Relaxed point defects in C15H16Mg12Br24 (P3)

Each is one defect in a periodic cell, named by the atoms that it adds and removes. Nearby atoms may have rearranged, and its site needn't be the most stable one. Unless it was free, the lattice is the bulk crystal's, which may come from another functional.

One H vacancy (Br72C45H47Mg36, charge +1), relaxed in r2SCAN+rVV10:
200
Lattice="9.9998 5.7734 0 0 11.5468 0 0 0 30.6063" pbc="T T T"
H 2.86 4.477 0.032
H 0.484 5.204 -0.001
H 4.683 6.023 0.019
H 2.438 6.811 0.036
H 9.118 6.825 0.028
H 1.336 11.791 0.008
H 8.062 11.786 0.011
H 9.548 16.02 0.024
C 3.33 1.934 0.966
C 5.248 3.589 1.031
C 0.009 7.693 1.035
C 6.676 7.694 1.015
C 3.814 10.982 1.026
C 5.742 12.646 1.032
C 7.63 14.298 1.05
C 0.96 2.75 1.092
C 2.862 4.407 1.137
C 0.481 5.219 1.104
C 7.151 5.223 1.064
C 4.755 6.045 1.122
C 2.393 6.86 1.14
C 9.063 6.865 1.133
C 4.288 8.517 1.052
C 1.914 9.343 1.072
C 8.587 9.346 1.078
C 6.206 10.173 1.078
C 1.414 11.814 1.112
C 8.094 11.816 1.118
C 4.296 12.369 1.079
C 9.532 15.953 1.128
C 1.924 1.638 1.518
C 3.837 3.284 1.503
C 5.73 4.948 1.536
C 0.945 6.602 1.548
C 7.613 6.602 1.524
C 5.258 7.432 1.514
C 0.484 9.057 1.531
C 7.155 9.054 1.509
C 4.779 9.888 1.508
C 2.385 10.726 1.534
C 8.584 13.203 1.521
C 6.189 14.041 1.494
C 8.092 15.665 1.543
C 1.431 4.114 1.578
C 9.532 8.249 1.566
C 2.868 8.253 1.55
C 9.053 10.715 1.569
C 6.657 11.539 1.61
C 3.344 5.769 1.676
C 0.003 11.542 1.669
H 2.021 1.668 2.614
H 3.859 3.181 2.6
H 5.766 4.91 2.637
H 0.882 6.643 2.648
H 7.539 6.631 2.625
H 5.317 7.483 2.614
H 0.495 8.987 2.631
H 7.146 8.994 2.611
H 4.74 9.882 2.608
H 2.451 10.719 2.633
H 8.629 13.248 2.623
H 6.167 14.048 2.594
H 8.049 15.633 2.645
H 1.404 4.084 2.68
H 2.88 8.305 2.652
H 9.521 8.293 2.668
H 9.069 10.697 2.674
C 6.549 11.588 3.144
C 3.352 5.766 3.213
C 0.016 11.543 3.206
H 5.504 11.671 3.465
H 0.469 0.899 3.613
H 3.897 4.913 3.619
H 2.345 5.721 3.624
H 9.009 5.712 3.615
H 3.823 6.659 3.619
H 0.571 10.699 3.614
H 6.965 10.693 3.606
H 7.076 12.438 3.571
Br 2.207 3.823 6.043
Br 2.206 7.714 6.043
Br 8.872 7.711 6.043
Br 5.538 9.6 6.04
Br 2.247 11.544 6.047
Br 8.896 11.542 6.031
Br 5.538 13.493 6.045
Br 8.873 15.373 6.044
Br 5.579 5.77 6.05
Mg 3.33 5.774 7.535
Mg 9.996 5.773 7.537
Mg 6.663 11.546 7.536
Mg 3.329 1.925 7.576
Mg 6.666 3.851 7.574
Mg 6.665 7.696 7.571
Mg 3.328 9.618 7.571
Mg 9.993 9.621 7.56
Mg 9.994 13.468 7.561
Br 1.103 1.918 9.023
Br 4.436 3.859 9.024
Br 1.113 5.773 9.017
Br 7.787 5.774 9.027
Br 4.438 7.693 9.023
Br 1.101 9.631 9.021
Br 7.77 9.634 9.02
Br 4.452 11.546 9.023
Br 7.771 13.463 9.022
Br 2.221 3.847 12.278
Br 5.555 5.772 12.279
Br 2.221 7.696 12.279
Br 8.888 7.696 12.28
Br 5.554 9.62 12.278
Br 2.221 11.545 12.278
Br 8.887 11.545 12.278
Br 5.555 13.471 12.278
Br 8.888 15.394 12.278
Mg 0 0 13.775
Mg 3.333 1.924 13.774
Mg 0 3.849 13.774
Mg 6.666 3.849 13.775
Mg 3.333 5.773 13.774
Mg 0 7.698 13.775
Mg 6.667 7.698 13.775
Mg 3.333 9.622 13.775
Mg 6.666 11.546 13.774
Br 1.112 1.926 15.259
Br 4.445 3.85 15.259
Br 1.112 5.775 15.259
Br 7.777 5.774 15.259
Br 4.446 7.699 15.259
Br 1.111 9.625 15.26
Br 7.778 9.624 15.26
Br 4.445 11.548 15.259
Br 7.778 13.473 15.259
Br 2.22 3.843 18.537
Br 5.553 5.768 18.535
Br 2.22 7.693 18.537
Br 8.886 7.689 18.536
Br 5.552 9.615 18.535
Br 2.218 11.542 18.535
Br 8.885 11.542 18.538
Br 5.553 13.467 18.536
Br 8.883 15.391 18.535
Mg 3.332 1.923 20.012
Mg 6.664 3.847 20.012
Mg 3.332 5.772 20.012
Mg 6.665 7.696 20.012
Mg 3.332 9.621 20.012
Mg 9.998 9.62 20.013
Mg 6.664 11.545 20.013
Mg 9.998 13.47 20.012
Mg 9.998 17.318 20.012
Br 1.111 1.926 21.515
Br 4.445 3.852 21.514
Br 1.11 5.775 21.514
Br 7.778 5.776 21.513
Br 4.445 7.7 21.515
Br 1.111 9.625 21.513
Br 7.777 9.625 21.514
Br 4.444 11.549 21.513
Br 7.777 13.475 21.516
Br 2.22 3.849 24.804
Br 5.554 5.772 24.808
Br 2.222 7.7 24.801
Br 8.89 7.701 24.81
Br 5.548 9.632 24.819
Br 2.23 11.547 24.819
Br 8.888 11.548 24.806
Br 5.549 13.463 24.817
Br 8.885 15.394 24.805
Mg 3.326 1.936 26.264
Mg 0.001 3.858 26.27
Mg 6.669 3.856 26.267
Mg 3.327 5.781 26.26
Mg 9.996 5.776 26.265
Mg 0.004 7.699 26.262
Mg 6.668 7.699 26.268
Mg 3.325 9.612 26.273
Mg 6.679 11.548 26.267
Br 1.116 1.928 27.789
Br 4.438 3.856 27.784
Br 1.114 5.782 27.781
Br 7.781 5.781 27.782
Br 4.447 7.697 27.78
Br 1.106 9.63 27.784
Br 7.777 9.633 27.784
Br 4.444 11.555 27.828
Br 7.778 13.472 27.784
H 3.235 2.029 30.463
H 5.252 3.619 30.534
H 0.02 7.686 30.535
H 6.682 7.687 30.516
H 3.77 10.887 30.515
H 5.887 12.623 30.527
H 0.947 2.763 30.593
H 7.16 5.214 30.566
H 4.269 8.507 30.554
H 1.921 9.345 30.573
H 8.616 9.356 30.581
H 6.234 10.216 30.579
H 7.641 14.306 30.551

One Br vacancy (Br71C45H48Mg36, charge +1), relaxed in r2SCAN+rVV10:
200
Lattice="9.9998 5.7734 0 0 11.5468 0 0 0 30.6063" pbc="T T T"
H 2.874 4.481 0.022
H 4.681 6.018 0.022
H 2.446 6.814 0.023
H 9.113 6.814 0.023
H 6.207 10.254 0.022
H 1.347 11.792 0.022
H 8.014 11.791 0.022
H 5.78 12.588 0.023
H 9.54 16.028 0.022
C 3.333 1.924 1.019
C 0 7.698 1.019
C 6.666 7.698 1.019
C 0.951 2.751 1.068
C 5.24 3.574 1.068
C 2.859 4.41 1.127
C 0.475 5.222 1.068
C 7.142 5.222 1.068
C 4.751 6.045 1.127
C 2.389 6.866 1.127
C 9.056 6.866 1.127
C 4.284 8.524 1.068
C 1.907 9.348 1.068
C 8.573 9.348 1.068
C 6.193 10.183 1.127
C 3.808 10.995 1.068
C 1.418 11.818 1.127
C 8.084 11.818 1.127
C 5.722 12.639 1.127
C 7.617 14.298 1.068
C 9.526 15.957 1.127
C 1.917 1.659 1.517
C 3.812 3.284 1.517
C 1.421 4.12 1.543
C 5.721 4.944 1.543
C 0.938 6.603 1.517
C 7.605 6.603 1.517
C 5.25 7.432 1.517
C 2.858 8.256 1.543
C 9.524 8.256 1.543
C 0.479 9.057 1.517
C 7.145 9.057 1.517
C 4.755 9.893 1.543
C 2.388 10.718 1.543
C 9.054 10.718 1.543
C 4.272 12.377 1.517
C 8.583 13.206 1.517
C 6.191 14.029 1.543
C 8.088 15.667 1.543
C 0 0 1.666
C 3.333 5.773 1.666
C 6.667 11.547 1.665
H 1.981 1.705 2.618
H 3.821 3.204 2.618
H 1.382 4.092 2.647
H 5.763 4.92 2.647
H 0.866 6.633 2.619
H 7.532 6.633 2.619
H 5.314 7.478 2.618
H 2.855 8.301 2.647
H 9.522 8.302 2.647
H 0.488 8.977 2.618
H 7.154 8.977 2.618
H 4.715 9.866 2.647
H 2.43 10.694 2.647
H 9.097 10.694 2.647
H 4.199 12.407 2.619
H 8.648 13.251 2.618
H 6.188 14.075 2.647
H 8.048 15.639 2.647
C 0 0 3.204
C 3.333 5.773 3.204
C 6.667 11.547 3.204
H 0.477 0.894 3.606
H 3.871 4.913 3.607
H 2.321 5.734 3.607
H 8.988 5.733 3.607
H 3.81 6.668 3.605
H 0.538 10.686 3.608
H 7.204 10.687 3.608
H 5.654 11.507 3.607
H 7.143 12.441 3.606
Br 2.212 3.823 6.059
Br 5.576 5.768 6.062
Br 2.209 7.714 6.062
Br 8.875 7.71 6.064
Br 5.545 9.602 6.066
Br 2.24 11.542 6.069
Br 8.903 11.541 6.062
Br 5.542 13.482 6.067
Br 8.877 15.375 6.061
Mg 3.336 5.772 7.495
Mg 9.996 5.772 7.507
Mg 6.666 7.695 7.54
Mg 3.333 9.621 7.54
Mg 9.997 9.616 7.531
Mg 6.664 11.545 7.509
Mg 3.332 13.468 7.54
Mg 9.997 13.473 7.533
Mg 6.666 15.394 7.539
Br 1.107 1.915 9.046
Br 4.44 3.856 9.042
Br 1.121 5.773 9.019
Br 7.785 5.772 9.041
Br 4.443 7.694 9.044
Br 1.105 9.635 9.045
Br 7.771 9.631 9.045
Br 4.452 11.547 9.048
Br 7.773 13.466 9.045
Br 2.172 3.937 12.174
Br 2.176 7.619 12.181
Br 8.988 11.549 12.174
Br 5.557 5.775 12.328
Br 8.887 7.698 12.331
Br 8.887 15.399 12.33
Br 5.504 9.711 12.436
Br 2.32 11.549 12.434
Br 5.509 13.395 12.424
Mg 3.2 2.162 13.634
Mg 3.2 9.397 13.643
Mg 6.934 11.553 13.633
Mg 0.002 3.856 13.768
Mg 6.676 3.87 13.83
Mg 3.331 5.777 13.77
Mg 9.981 5.778 13.831
Mg 0.002 7.699 13.77
Mg 6.676 7.687 13.832
Br 1.112 5.779 15.238
Br 1.156 1.949 15.264
Br 4.407 3.822 15.263
Br 7.779 5.782 15.325
Br 4.407 7.735 15.266
Br 1.157 9.613 15.267
Br 7.772 9.678 15.263
Br 7.769 13.43 15.264
Br 2.221 3.85 18.514
Br 5.553 5.774 18.507
Br 2.22 7.696 18.513
Br 8.89 7.701 18.507
Br 5.552 9.629 18.498
Br 2.226 11.548 18.497
Br 8.89 11.547 18.513
Br 5.552 13.467 18.498
Br 8.889 15.394 18.507
Mg -0.001 0.003 20.015
Mg 3.333 1.929 20.019
Mg 0.002 3.854 20.024
Mg 6.668 3.853 20.016
Mg 3.332 5.776 20.024
Mg 0.001 7.7 20.024
Mg 6.667 7.701 20.016
Mg 3.333 9.624 20.019
Mg 6.668 11.55 20.018
Br 1.111 1.927 21.479
Br 4.449 3.854 21.479
Br 1.112 5.779 21.488
Br 7.779 5.78 21.477
Br 4.448 7.702 21.48
Br 1.111 9.63 21.479
Br 7.778 9.626 21.478
Br 4.445 11.552 21.476
Br 7.778 13.477 21.479
Br 2.22 3.85 24.768
Br 5.557 5.774 24.773
Br 2.222 7.701 24.768
Br 8.889 7.701 24.77
Br 5.553 9.624 24.768
Br 2.224 11.547 24.775
Br 8.89 11.546 24.774
Br 5.554 13.473 24.767
Br 8.886 15.395 24.77
Mg 0.001 0.005 26.263
Mg 3.335 1.929 26.268
Mg 0.001 3.852 26.272
Mg 6.667 3.853 26.272
Mg 3.334 5.779 26.265
Mg 0.002 7.703 26.267
Mg 6.668 7.703 26.266
Mg 3.335 9.626 26.272
Mg 6.667 11.552 26.264
Br 1.114 1.928 27.75
Br 4.442 3.861 27.749
Br 7.785 5.785 27.749
Br 4.449 7.701 27.748
Br 1.109 9.634 27.747
Br 7.775 9.633 27.748
Br 7.783 13.474 27.749
Br 1.116 5.784 27.75
Br 4.451 11.557 27.75
H 0 7.696 30.518
H 6.667 7.696 30.518
H 3.333 13.469 30.518
H 0.939 2.755 30.57
H 5.252 3.58 30.569
H 0.476 5.206 30.569
H 7.143 5.206 30.569
H 4.272 8.529 30.569
H 1.919 9.353 30.569
H 8.585 9.353 30.569
H 3.809 10.979 30.569
H 7.606 14.302 30.569

One Br vacancy (Br71C45H48Mg36, charge -1), relaxed in r2SCAN+rVV10:
200
Lattice="9.9998 5.7734 0 0 11.5468 0 0 0 30.6063" pbc="T T T"
H 2.873 4.479 0.017
H 4.683 6.019 0.018
H 2.445 6.816 0.018
H 9.112 6.816 0.018
H 6.206 10.253 0.017
H 1.349 11.792 0.018
H 8.016 11.792 0.018
H 5.779 12.59 0.018
H 9.54 16.026 0.017
C 3.333 1.926 1.017
C 0 7.699 1.018
C 6.667 7.699 1.017
C 0.951 2.752 1.067
C 5.24 3.576 1.066
C 2.86 4.411 1.123
C 0.476 5.223 1.066
C 7.142 5.223 1.066
C 4.751 6.046 1.123
C 2.39 6.867 1.123
C 9.056 6.867 1.123
C 4.284 8.526 1.066
C 1.907 9.349 1.066
C 8.574 9.349 1.067
C 6.193 10.185 1.123
C 3.809 10.996 1.066
C 1.418 11.819 1.123
C 8.084 11.819 1.123
C 5.723 12.64 1.123
C 7.618 14.299 1.067
C 9.526 15.958 1.123
C 1.917 1.66 1.515
C 3.812 3.285 1.515
C 1.422 4.121 1.542
C 5.721 4.946 1.542
C 0.939 6.605 1.516
C 7.606 6.605 1.516
C 5.25 7.433 1.515
C 2.858 8.256 1.542
C 9.524 8.256 1.542
C 0.479 9.059 1.515
C 7.145 9.059 1.515
C 4.756 9.894 1.542
C 2.388 10.719 1.542
C 9.055 10.719 1.542
C 4.273 12.378 1.516
C 8.583 13.206 1.515
C 6.191 14.03 1.542
C 8.089 15.668 1.542
C 0.001 0.001 1.662
C 3.334 5.774 1.662
C 6.667 11.548 1.662
H 1.98 1.702 2.616
H 3.82 3.207 2.616
H 1.385 4.094 2.645
H 5.761 4.923 2.645
H 0.869 6.633 2.617
H 7.536 6.633 2.617
H 5.313 7.476 2.616
H 2.855 8.299 2.645
H 9.521 8.3 2.645
H 0.486 8.98 2.616
H 7.153 8.98 2.616
H 4.718 9.867 2.644
H 2.428 10.696 2.645
H 9.095 10.696 2.645
H 4.202 12.407 2.616
H 8.646 13.249 2.616
H 6.188 14.073 2.645
H 8.051 15.641 2.645
C 0.001 0.001 3.2
C 3.334 5.774 3.2
C 6.667 11.548 3.2
H 0.47 0.896 3.606
H 3.875 4.92 3.608
H 2.325 5.727 3.607
H 8.991 5.727 3.608
H 3.803 6.669 3.606
H 0.541 10.693 3.608
H 7.208 10.693 3.608
H 5.658 11.5 3.608
H 7.136 12.442 3.606
Br 2.209 3.822 6.047
Br 2.207 7.715 6.049
Br 8.91 11.542 6.049
Br 5.578 5.767 6.054
Br 8.871 7.711 6.053
Br 5.541 9.599 6.05
Br 2.243 11.541 6.054
Br 5.538 13.486 6.052
Br 8.873 15.373 6.05
Mg -0.001 -0.002 7.543
Mg 3.326 5.772 7.541
Mg 6.666 11.545 7.542
Mg 3.33 1.923 7.578
Mg 0 3.85 7.576
Mg 0 7.692 7.577
Mg 6.663 7.697 7.578
Mg 3.33 9.62 7.577
Mg 6.664 15.392 7.576
Br 1.105 1.92 9.027
Br 4.434 3.862 9.024
Br 1.12 5.772 9.029
Br 7.785 5.772 9.03
Br 4.434 7.688 9.026
Br 1.102 9.629 9.026
Br 7.773 9.634 9.025
Br 4.454 11.546 9.027
Br 7.776 13.462 9.026
Br 5.588 9.562 12.209
Br 2.152 11.548 12.207
Br 5.591 13.538 12.205
Br 5.554 5.776 12.292
Br 8.888 7.701 12.296
Br 8.889 15.396 12.294
Br 2.237 3.821 12.357
Br 2.232 7.72 12.351
Br 8.854 11.549 12.356
Mg 0.013 3.877 13.763
Mg 3.304 5.776 13.763
Mg 0.014 7.675 13.763
Mg 6.654 7.722 13.763
Mg 0.023 11.552 13.762
Mg 6.653 15.38 13.759
Mg 3.542 9.987 13.982
Mg 6.256 11.553 13.973
Mg 3.54 13.122 13.974
Br 7.779 5.777 15.25
Br 1.124 1.902 15.276
Br 4.458 3.824 15.271
Br 1.11 5.777 15.318
Br 4.459 7.733 15.274
Br 7.748 9.626 15.274
Br 1.13 9.655 15.275
Br 7.744 13.476 15.273
Br 2.221 3.846 18.518
Br 5.554 5.772 18.513
Br 2.223 7.697 18.517
Br 8.889 7.697 18.514
Br 5.554 9.627 18.512
Br 2.226 11.547 18.511
Br 8.888 11.546 18.518
Br 5.552 13.464 18.511
Br 8.887 15.394 18.513
Mg 0.001 0.001 19.968
Mg 3.334 1.924 19.972
Mg -0.001 3.849 19.973
Mg 6.667 3.85 19.968
Mg 3.334 5.774 19.972
Mg 0 7.7 19.973
Mg 6.667 7.699 19.967
Mg 3.334 9.625 19.972
Mg 6.665 11.548 19.973
Br 1.113 1.927 21.482
Br 4.447 3.851 21.482
Br 1.111 5.776 21.482
Br 7.78 5.778 21.48
Br 4.446 7.702 21.481
Br 1.113 9.627 21.481
Br 7.777 9.626 21.481
Br 4.444 11.552 21.484
Br 7.777 13.475 21.481
Br 2.221 3.851 24.77
Br 5.559 5.775 24.771
Br 2.223 7.703 24.77
Br 8.89 7.702 24.77
Br 5.554 9.624 24.77
Br 2.224 11.548 24.772
Br 8.891 11.547 24.772
Br 5.556 13.475 24.769
Br 8.888 15.397 24.77
Mg 0.002 0.006 26.246
Mg 3.335 1.93 26.249
Mg 3.335 5.779 26.246
Mg 0.002 7.703 26.248
Mg 6.669 7.703 26.248
Mg 6.668 11.552 26.245
Mg 0.002 3.854 26.255
Mg 6.668 3.854 26.254
Mg 3.335 9.627 26.254
Br 1.117 1.929 27.749
Br 4.442 3.862 27.748
Br 7.785 5.786 27.75
Br 4.451 7.702 27.747
Br 1.109 9.636 27.748
Br 7.775 9.635 27.75
Br 4.452 11.559 27.749
Br 7.784 13.475 27.748
Br 1.118 5.786 27.75
H 0 7.696 30.516
H 6.667 7.696 30.516
H 3.334 13.47 30.516
H 0.939 2.756 30.568
H 5.252 3.58 30.568
H 0.477 5.206 30.568
H 7.143 5.206 30.568
H 4.272 8.529 30.568
H 1.919 9.353 30.568
H 8.586 9.353 30.568
H 3.81 10.979 30.568
H 7.606 14.302 30.568

One interstitial Mg atom (Br72C45H48Mg37, charge +2), relaxed in r2SCAN+rVV10:
202
Lattice="9.9998 5.7734 0 0 11.5468 0 0 0 30.6063" pbc="T T T"
H 2.873 4.482 0.019
H 4.68 6.018 0.019
H 2.447 6.815 0.019
H 9.113 6.815 0.019
H 6.207 10.256 0.019
H 1.346 11.792 0.018
H 8.013 11.792 0.019
H 5.78 12.588 0.019
H 9.54 16.029 0.018
C 3.333 1.925 1.016
C 0 7.698 1.016
C 6.666 7.698 1.016
C 0.951 2.751 1.065
C 5.24 3.575 1.065
C 2.859 4.411 1.124
C 0.475 5.222 1.065
C 7.142 5.222 1.065
C 4.751 6.045 1.124
C 2.389 6.866 1.124
C 9.056 6.866 1.124
C 4.284 8.525 1.066
C 1.907 9.348 1.065
C 8.573 9.348 1.066
C 6.193 10.184 1.124
C 3.808 10.995 1.065
C 1.418 11.819 1.124
C 8.084 11.819 1.124
C 5.722 12.64 1.124
C 7.617 14.298 1.065
C 9.526 15.957 1.124
C 1.917 1.659 1.513
C 3.812 3.284 1.513
C 1.422 4.12 1.54
C 5.721 4.945 1.54
C 0.938 6.604 1.514
C 7.605 6.604 1.514
C 5.25 7.432 1.513
C 2.858 8.256 1.54
C 9.524 8.256 1.54
C 0.479 9.058 1.513
C 7.145 9.058 1.513
C 4.755 9.894 1.54
C 2.388 10.718 1.539
C 9.054 10.718 1.54
C 4.272 12.377 1.513
C 8.583 13.206 1.513
C 6.191 14.029 1.54
C 8.088 15.667 1.54
C 0 0 1.662
C 3.333 5.773 1.662
C 6.667 11.547 1.662
H 1.981 1.705 2.615
H 3.821 3.205 2.615
H 1.382 4.093 2.643
H 5.763 4.921 2.643
H 0.866 6.634 2.615
H 7.532 6.634 2.615
H 5.314 7.479 2.615
H 2.855 8.302 2.644
H 9.522 8.302 2.644
H 0.488 8.978 2.615
H 7.154 8.978 2.615
H 4.715 9.867 2.643
H 2.43 10.694 2.643
H 9.096 10.695 2.643
H 4.199 12.407 2.615
H 8.647 13.252 2.615
H 6.189 14.076 2.643
H 8.048 15.64 2.643
C 0 0 3.201
C 3.334 5.773 3.201
C 6.667 11.547 3.201
H 0.475 0.895 3.603
H 3.872 4.914 3.604
H 2.321 5.733 3.604
H 8.988 5.734 3.604
H 3.808 6.669 3.603
H 0.538 10.688 3.605
H 7.205 10.688 3.604
H 5.654 11.507 3.604
H 7.141 12.442 3.603
Br 2.211 3.826 6.062
Br 5.573 5.767 6.068
Br 2.21 7.709 6.06
Br 8.874 7.708 6.067
Br 5.543 9.599 6.065
Br 2.239 11.541 6.066
Br 8.906 11.539 6.061
Br 5.54 13.482 6.065
Br 8.875 15.375 6.06
Mg 6.664 3.847 7.528
Mg 3.333 5.771 7.494
Mg 9.996 5.771 7.495
Mg 6.665 7.695 7.536
Mg 3.332 9.617 7.529
Mg 9.996 9.618 7.528
Mg 6.665 11.542 7.494
Mg 3.331 13.468 7.529
Mg 9.998 13.468 7.519
Br 1.107 1.917 9.046
Br 4.439 3.856 9.042
Br 1.118 5.775 9.033
Br 7.785 5.772 9.045
Br 4.44 7.691 9.046
Br 1.103 9.628 9.033
Br 7.771 9.63 9.045
Br 4.452 11.546 9.044
Br 7.776 13.464 9.033
Br 2.198 3.887 12.235
Br 2.197 7.696 12.21
Br 2.2 11.508 12.238
Br 8.9 11.566 12.212
Br 5.602 13.47 12.236
Br 8.899 15.374 12.213
Br 5.537 5.736 12.333
Br 8.928 7.696 12.335
Br 5.535 9.655 12.335
Mg 3.334 1.925 13.441
Mg 3.282 5.842 13.698
Mg 0.001 7.697 13.707
Mg 3.281 9.552 13.697
Mg 9.967 9.702 13.698
Mg 6.753 11.558 13.697
Mg 6.751 15.385 13.698
Mg 9.966 17.24 13.695
Mg 6.667 7.698 13.78
Br 1.109 5.781 15.24
Br 1.107 9.62 15.237
Br 7.785 13.476 15.241
Br 1.2 1.928 15.274
Br 4.402 3.778 15.275
Br 7.794 5.751 15.255
Br 4.419 7.702 15.261
Br 7.793 9.651 15.26
Br 4.4 11.628 15.274
Mg 3.332 1.929 16.898
Br 2.263 3.775 18.513
Br 2.244 7.701 18.537
Br 8.873 11.529 18.533
Br 2.261 11.625 18.512
Br 5.468 13.476 18.512
Br 8.871 15.422 18.537
Br 5.553 5.785 18.558
Br 8.877 7.702 18.555
Br 5.552 9.624 18.553
Mg 9.997 13.479 20.009
Mg 6.698 3.936 20.093
Mg 3.382 5.849 20.093
Mg 9.914 5.792 20.09
Mg 6.663 7.707 20.083
Mg 3.382 9.562 20.09
Mg 9.912 9.618 20.09
Mg 6.697 11.474 20.09
Mg 3.331 1.929 20.352
Br 1.126 9.661 21.449
Br 7.742 13.48 21.449
Br 1.127 5.754 21.451
Br 1.057 1.933 21.555
Br 4.469 3.9 21.551
Br 7.765 5.804 21.575
Br 4.467 7.707 21.576
Br 7.763 9.611 21.576
Br 4.47 11.51 21.555
Br 2.221 3.852 24.76
Br 5.558 5.776 24.773
Br 2.223 7.703 24.758
Br 8.887 7.701 24.771
Br 5.556 9.622 24.77
Br 2.225 11.548 24.763
Br 8.892 11.549 24.757
Br 5.557 13.475 24.762
Br 8.887 15.396 24.752
Mg 0.002 0.004 26.279
Mg 3.336 1.931 26.281
Mg 0.002 3.857 26.288
Mg 6.671 3.854 26.289
Mg 3.333 5.781 26.281
Mg 0.003 7.704 26.272
Mg 6.668 7.704 26.298
Mg 3.334 9.628 26.289
Mg 6.671 11.553 26.28
Br 1.12 1.929 27.735
Br 4.442 3.859 27.736
Br 1.116 5.788 27.734
Br 7.787 5.78 27.744
Br 4.443 7.703 27.742
Br 1.107 9.632 27.734
Br 7.779 9.64 27.744
Br 4.451 11.561 27.737
Br 7.786 13.474 27.732
H 0 7.697 30.514
H 6.667 7.696 30.514
H 3.333 13.47 30.514
H 0.938 2.756 30.566
H 5.252 3.58 30.566
H 0.476 5.206 30.566
H 7.142 5.206 30.566
H 4.272 8.53 30.566
H 1.919 9.354 30.566
H 8.586 9.354 30.566
H 3.809 10.979 30.566
H 7.605 14.303 30.566
